Relaxed structures from a DFT study of cyclo[C(CHCH)CCCHCH] adsorbed on Ru(10-15)

They can include metastable forms and reference structures, such as a clean host or a free molecule. Learned potentials proposed many of the starting structures, and made any amorphous part.

A slab (C7H4Ru80), relaxed in rev-vdW-DF2 with the first 40 atoms held:
91
Lattice="12.5651 0 0 -1.1695 10.7792 0 0 0 22.5" pbc="T T F"
Ru 6.883 0.747 6
Ru 6.591 3.442 6
Ru 6.299 6.136 6
Ru 6.006 8.831 6
Ru 0.308 0.034 6.134
Ru 0.016 2.728 6.134
Ru -0.276 5.423 6.134
Ru -0.569 8.118 6.134
Ru 4.544 1.856 6.804
Ru 4.252 4.551 6.804
Ru 3.96 7.246 6.804
Ru 3.667 9.941 6.804
Ru 10.535 1.143 6.937
Ru 10.242 3.838 6.937
Ru 9.95 6.533 6.937
Ru 9.657 9.227 6.937
Ru 2.498 0.271 7.607
Ru 2.205 2.966 7.607
Ru 1.913 5.661 7.607
Ru 1.621 8.355 7.607
Ru 8.196 2.252 7.741
Ru 7.903 4.947 7.741
Ru 7.611 7.642 7.741
Ru 7.318 10.337 7.741
Ru 0.159 1.381 8.411
Ru -0.134 4.075 8.411
Ru -0.426 6.77 8.411
Ru -0.718 9.465 8.411
Ru 6.149 0.667 8.544
Ru 5.857 3.362 8.544
Ru 5.564 6.057 8.544
Ru 5.272 8.752 8.544
Ru 10.385 2.49 9.214
Ru 10.092 5.185 9.214
Ru 9.8 7.88 9.214
Ru 9.508 10.574 9.214
Ru 3.81 1.777 9.348
Ru 3.518 4.471 9.348
Ru 3.225 7.166 9.348
Ru 2.933 9.861 9.348
Ru 8.344 0.903 10.015
Ru 8.055 3.611 10.026
Ru 7.765 6.284 10.035
Ru 7.438 8.985 9.995
Ru 1.765 0.196 10.12
Ru 1.471 2.892 10.123
Ru 1.184 5.583 10.118
Ru 0.881 8.279 10.114
Ru 6 2.026 10.808
Ru 5.7 4.714 10.787
Ru 5.422 7.401 10.815
Ru 5.11 10.119 10.797
Ru 11.678 3.972 10.94
Ru 11.394 6.67 10.947
Ru 11.959 1.27 10.969
Ru 11.108 9.371 10.951
Ru 3.917 0.435 11.639
Ru 3.351 5.812 11.638
Ru 3.045 8.517 11.632
Ru 9.627 2.372 11.712
Ru 3.633 3.133 11.651
Ru 9.078 7.785 11.685
Ru 8.738 10.495 11.735
Ru 9.313 5.052 11.844
Ru 1.581 1.552 12.334
Ru 1.272 4.24 12.345
Ru 1.021 6.947 12.339
Ru 0.712 9.628 12.341
Ru 7.53 0.866 12.475
Ru 7.237 3.518 12.487
Ru 7.039 6.306 12.6
Ru 6.566 8.959 12.581
Ru 11.924 2.64 13.099
Ru 11.619 5.335 13.13
Ru 11.396 8.026 13.132
Ru 10.973 10.676 13.134
Ru 5.287 1.96 13.239
Ru 5.037 4.668 13.227
Ru 4.679 7.34 13.241
Ru 4.395 10.052 13.238
C 8.396 9.017 13.513
C 8.456 7.551 13.643
C 9.686 4.795 13.892
H 9.579 3.816 14.381
C 9.438 9.627 14.392
C 9.632 7.248 14.474
C 10.09 5.892 14.718
C 10.188 8.492 14.956
H 9.16 10.489 15.015
H 10.522 5.68 15.707
H 10.846 8.576 15.824

A slab (C7H4Ru80), relaxed in rev-vdW-DF2 with the first 40 atoms held:
91
Lattice="12.5651 0 0 -1.1695 10.7792 0 0 0 22.5" pbc="T T F"
Ru 6.883 0.747 6
Ru 6.591 3.442 6
Ru 6.299 6.136 6
Ru 6.006 8.831 6
Ru 0.308 0.034 6.134
Ru 0.016 2.728 6.134
Ru -0.276 5.423 6.134
Ru -0.569 8.118 6.134
Ru 4.544 1.856 6.804
Ru 4.252 4.551 6.804
Ru 3.96 7.246 6.804
Ru 3.667 9.941 6.804
Ru 10.535 1.143 6.937
Ru 10.242 3.838 6.937
Ru 9.95 6.533 6.937
Ru 9.657 9.227 6.937
Ru 2.498 0.271 7.607
Ru 2.205 2.966 7.607
Ru 1.913 5.661 7.607
Ru 1.621 8.355 7.607
Ru 8.196 2.252 7.741
Ru 7.903 4.947 7.741
Ru 7.611 7.642 7.741
Ru 7.318 10.337 7.741
Ru 0.159 1.381 8.411
Ru -0.134 4.075 8.411
Ru -0.426 6.77 8.411
Ru -0.718 9.465 8.411
Ru 6.149 0.667 8.544
Ru 5.857 3.362 8.544
Ru 5.564 6.057 8.544
Ru 5.272 8.752 8.544
Ru 10.385 2.49 9.214
Ru 10.092 5.185 9.214
Ru 9.8 7.88 9.214
Ru 9.508 10.574 9.214
Ru 3.81 1.777 9.348
Ru 3.518 4.471 9.348
Ru 3.225 7.166 9.348
Ru 2.933 9.861 9.348
Ru 8.348 0.906 10.005
Ru 8.064 3.591 10
Ru 7.755 6.298 10.002
Ru 7.466 8.989 10.008
Ru 1.772 0.196 10.107
Ru 1.476 2.883 10.114
Ru 1.174 5.579 10.12
Ru 0.891 8.275 10.122
Ru 5.998 1.998 10.789
Ru 5.692 4.705 10.791
Ru 5.4 7.413 10.792
Ru 5.127 10.1 10.803
Ru 11.975 1.294 10.933
Ru 11.683 3.998 10.949
Ru 11.394 6.683 10.945
Ru 11.111 9.383 10.943
Ru 3.938 0.427 11.649
Ru 3.627 3.128 11.639
Ru 3.31 5.817 11.624
Ru 9.638 2.389 11.729
Ru 9.325 5.091 11.734
Ru 3.05 8.509 11.654
Ru 8.749 10.508 11.736
Ru 9.028 7.817 11.78
Ru 1.574 1.535 12.327
Ru 1.319 4.213 12.332
Ru 0.758 9.661 12.326
Ru 0.995 6.915 12.353
Ru 7.575 0.792 12.458
Ru 7.273 3.476 12.489
Ru 6.905 6.233 12.482
Ru 6.652 8.928 12.481
Ru 11.908 2.631 13.089
Ru 11.569 5.321 13.106
Ru 11.347 8.05 13.084
Ru 11.034 10.753 13.085
Ru 5.285 1.91 13.244
Ru 4.662 7.332 13.234
Ru 4.429 10.015 13.232
Ru 5.012 4.584 13.266
C 9.647 5.743 13.789
C 9.644 7.217 13.798
C 8.332 5.313 14.298
C 8.359 7.671 14.256
C 6.42 3.656 14.481
C 7.826 3.97 14.568
C 7.547 6.507 14.562
H 8.137 8.679 14.625
H 8.526 3.263 15.031
H 6.146 2.733 15.081
H 6.711 6.516 15.266

A slab (C7H4Ru80), relaxed in rev-vdW-DF2 with the first 40 atoms held:
91
Lattice="12.5651 0 0 -1.1695 10.7792 0 0 0 22.5" pbc="T T F"
Ru 6.883 0.747 6
Ru 6.591 3.442 6
Ru 6.299 6.136 6
Ru 6.006 8.831 6
Ru 0.308 0.034 6.134
Ru 0.016 2.728 6.134
Ru -0.276 5.423 6.134
Ru -0.569 8.118 6.134
Ru 4.544 1.856 6.804
Ru 4.252 4.551 6.804
Ru 3.96 7.246 6.804
Ru 3.667 9.941 6.804
Ru 10.535 1.143 6.937
Ru 10.242 3.838 6.937
Ru 9.95 6.533 6.937
Ru 9.657 9.227 6.937
Ru 2.498 0.271 7.607
Ru 2.205 2.966 7.607
Ru 1.913 5.661 7.607
Ru 1.621 8.355 7.607
Ru 8.196 2.252 7.741
Ru 7.903 4.947 7.741
Ru 7.611 7.642 7.741
Ru 7.318 10.337 7.741
Ru 0.159 1.381 8.411
Ru -0.134 4.075 8.411
Ru -0.426 6.77 8.411
Ru -0.718 9.465 8.411
Ru 6.149 0.667 8.544
Ru 5.857 3.362 8.544
Ru 5.564 6.057 8.544
Ru 5.272 8.752 8.544
Ru 10.385 2.49 9.214
Ru 10.092 5.185 9.214
Ru 9.8 7.88 9.214
Ru 9.508 10.574 9.214
Ru 3.81 1.777 9.348
Ru 3.518 4.471 9.348
Ru 3.225 7.166 9.348
Ru 2.933 9.861 9.348
Ru 8.325 0.906 10.011
Ru 8.042 3.602 10.005
Ru 7.761 6.292 10.007
Ru 7.463 8.984 10.005
Ru 1.757 0.187 10.128
Ru 1.48 2.89 10.118
Ru 1.171 5.585 10.119
Ru 0.893 8.268 10.115
Ru 5.992 2.019 10.802
Ru 5.708 4.709 10.813
Ru 5.418 7.407 10.809
Ru 5.12 10.097 10.813
Ru 11.982 1.319 10.939
Ru 11.116 9.367 10.94
Ru 11.684 3.978 10.956
Ru 11.379 6.696 10.961
Ru 3.916 0.424 11.635
Ru 3.626 3.116 11.646
Ru 3.337 5.825 11.638
Ru 3.054 8.509 11.645
Ru 9.623 2.426 11.733
Ru 9.332 5.088 11.725
Ru 8.751 10.494 11.694
Ru 8.995 7.769 11.762
Ru 1.323 4.256 12.331
Ru 0.981 6.921 12.35
Ru 0.755 9.57 12.347
Ru 1.59 1.56 12.35
Ru 7.218 3.536 12.484
Ru 6.961 6.176 12.475
Ru 6.705 8.889 12.53
Ru 7.506 0.836 12.584
Ru 11.845 2.654 13.119
Ru 11.628 5.34 13.098
Ru 11.179 8.056 13.12
Ru 11.114 10.741 13.053
Ru 5.236 1.956 13.24
Ru 4.987 4.635 13.237
Ru 4.702 7.322 13.237
Ru 4.359 10.002 13.248
C 10.414 0.254 13.696
C 10.101 1.682 13.744
C 9.163 7.923 13.889
C 8.14 10.255 14.227
C 8.783 1.774 14.374
H 9.114 6.951 14.416
C 8.125 8.827 14.392
C 8.288 0.449 14.648
H 8.367 2.685 14.812
H 7.481 8.445 15.195
H 7.507 0.219 15.376

A slab (C7H4Ru80), relaxed in rev-vdW-DF2 with the first 40 atoms held:
91
Lattice="12.5651 0 0 -1.1695 10.7792 0 0 0 22.5" pbc="T T F"
Ru 6.883 0.747 6
Ru 6.591 3.442 6
Ru 6.299 6.136 6
Ru 6.006 8.831 6
Ru 0.308 0.034 6.134
Ru 0.016 2.728 6.134
Ru -0.276 5.423 6.134
Ru -0.569 8.118 6.134
Ru 4.544 1.856 6.804
Ru 4.252 4.551 6.804
Ru 3.96 7.246 6.804
Ru 3.667 9.941 6.804
Ru 10.535 1.143 6.937
Ru 10.242 3.838 6.937
Ru 9.95 6.533 6.937
Ru 9.657 9.227 6.937
Ru 2.498 0.271 7.607
Ru 2.205 2.966 7.607
Ru 1.913 5.661 7.607
Ru 1.621 8.355 7.607
Ru 8.196 2.252 7.741
Ru 7.903 4.947 7.741
Ru 7.611 7.642 7.741
Ru 7.318 10.337 7.741
Ru 0.159 1.381 8.411
Ru -0.134 4.075 8.411
Ru -0.426 6.77 8.411
Ru -0.718 9.465 8.411
Ru 6.149 0.667 8.544
Ru 5.857 3.362 8.544
Ru 5.564 6.057 8.544
Ru 5.272 8.752 8.544
Ru 10.385 2.49 9.214
Ru 10.092 5.185 9.214
Ru 9.8 7.88 9.214
Ru 9.508 10.574 9.214
Ru 3.81 1.777 9.348
Ru 3.518 4.471 9.348
Ru 3.225 7.166 9.348
Ru 2.933 9.861 9.348
Ru 8.347 0.907 9.994
Ru 8.047 3.604 10.013
Ru 7.761 6.296 9.998
Ru 7.473 8.988 10.007
Ru 1.768 0.18 10.111
Ru 1.464 2.877 10.124
Ru 1.184 5.583 10.125
Ru 0.894 8.271 10.126
Ru 5.994 2.005 10.809
Ru 5.694 4.708 10.803
Ru 5.42 7.402 10.79
Ru 5.13 10.105 10.794
Ru 11.949 1.279 10.914
Ru 11.673 4.005 10.928
Ru 11.369 6.712 10.886
Ru 11.086 9.386 10.935
Ru 3.929 0.415 11.645
Ru 3.046 8.514 11.647
Ru 9.598 2.411 11.731
Ru 3.646 3.136 11.681
Ru 9.339 5.113 11.727
Ru 3.341 5.822 11.652
Ru 9.06 7.794 11.733
Ru 8.752 10.495 11.744
Ru 0.959 6.92 12.33
Ru 0.692 9.611 12.328
Ru 1.535 1.473 12.376
Ru 1.259 4.241 12.368
Ru 7.634 0.786 12.459
Ru 7.261 3.509 12.474
Ru 6.987 6.224 12.462
Ru 6.671 8.903 12.472
Ru 11.804 2.663 13.116
Ru 11.551 5.338 13.14
Ru 11.3 8.031 13.084
Ru 10.996 10.721 13.083
Ru 4.749 7.338 13.221
Ru 4.453 10.051 13.224
Ru 5.349 1.887 13.27
Ru 5.074 4.716 13.285
C 2.401 2.721 13.711
C 3.818 2.938 14.055
C 1.599 3.635 14.547
C 11.67 4.154 14.761
C 0.212 3.31 15.003
C 3.835 4.012 15.054
C 2.513 4.408 15.329
H 10.783 4.058 15.406
H 4.684 4.245 15.71
H 0.162 2.576 15.822
H 2.212 5.112 16.106

A slab (C7H4Ru80), relaxed in rev-vdW-DF2 with the first 40 atoms held:
91
Lattice="12.5651 0 0 -1.1695 10.7792 0 0 0 22.5" pbc="T T F"
Ru 6.883 0.747 6
Ru 6.591 3.442 6
Ru 6.299 6.136 6
Ru 6.006 8.831 6
Ru 0.308 0.034 6.134
Ru 0.016 2.728 6.134
Ru -0.276 5.423 6.134
Ru -0.569 8.118 6.134
Ru 4.544 1.856 6.804
Ru 4.252 4.551 6.804
Ru 3.96 7.246 6.804
Ru 3.667 9.941 6.804
Ru 10.535 1.143 6.937
Ru 10.242 3.838 6.937
Ru 9.95 6.533 6.937
Ru 9.657 9.227 6.937
Ru 2.498 0.271 7.607
Ru 2.205 2.966 7.607
Ru 1.913 5.661 7.607
Ru 1.621 8.355 7.607
Ru 8.196 2.252 7.741
Ru 7.903 4.947 7.741
Ru 7.611 7.642 7.741
Ru 7.318 10.337 7.741
Ru 0.159 1.381 8.411
Ru -0.134 4.075 8.411
Ru -0.426 6.77 8.411
Ru -0.718 9.465 8.411
Ru 6.149 0.667 8.544
Ru 5.857 3.362 8.544
Ru 5.564 6.057 8.544
Ru 5.272 8.752 8.544
Ru 10.385 2.49 9.214
Ru 10.092 5.185 9.214
Ru 9.8 7.88 9.214
Ru 9.508 10.574 9.214
Ru 3.81 1.777 9.348
Ru 3.518 4.471 9.348
Ru 3.225 7.166 9.348
Ru 2.933 9.861 9.348
Ru 8.324 0.895 10.006
Ru 8.049 3.623 10.017
Ru 7.773 6.287 10.025
Ru 7.46 8.98 10.008
Ru 1.763 0.192 10.124
Ru 1.464 2.883 10.118
Ru 1.179 5.58 10.123
Ru 0.882 8.276 10.129
Ru 6.001 2.009 10.819
Ru 5.704 4.715 10.802
Ru 5.414 7.399 10.814
Ru 5.118 10.105 10.806
Ru 11.385 6.686 10.943
Ru 11.982 1.299 10.955
Ru 11.675 3.995 10.953
Ru 11.082 9.392 10.964
Ru 3.932 0.42 11.634
Ru 3.63 3.12 11.644
Ru 3.336 5.82 11.645
Ru 3.045 8.515 11.644
Ru 9.611 2.439 11.659
Ru 9.039 7.797 11.733
Ru 8.732 10.438 11.734
Ru 9.289 5.091 11.882
Ru 1.583 1.544 12.344
Ru 1.301 4.214 12.347
Ru 0.997 6.929 12.34
Ru 0.68 9.617 12.352
Ru 7.223 3.518 12.487
Ru 6.939 6.23 12.491
Ru 6.655 8.879 12.483
Ru 7.568 0.842 12.621
Ru 11.928 2.659 13.145
Ru 11.593 5.352 13.11
Ru 11.312 8.03 13.088
Ru 11.004 10.754 13.141
Ru 5.28 1.941 13.244
Ru 4.992 4.635 13.235
Ru 4.698 7.33 13.244
Ru 4.427 10.025 13.239
C 9.611 0.352 13.648
C 9.374 1.758 13.553
C 9.691 4.956 13.953
C 10.236 2.466 14.508
H 9.319 5.786 14.571
C 10.614 0.127 14.696
C 10.341 3.901 14.697
C 11.055 1.439 15.138
H 9.553 9.992 15.286
H 10.743 4.194 15.678
H 11.715 1.612 15.989
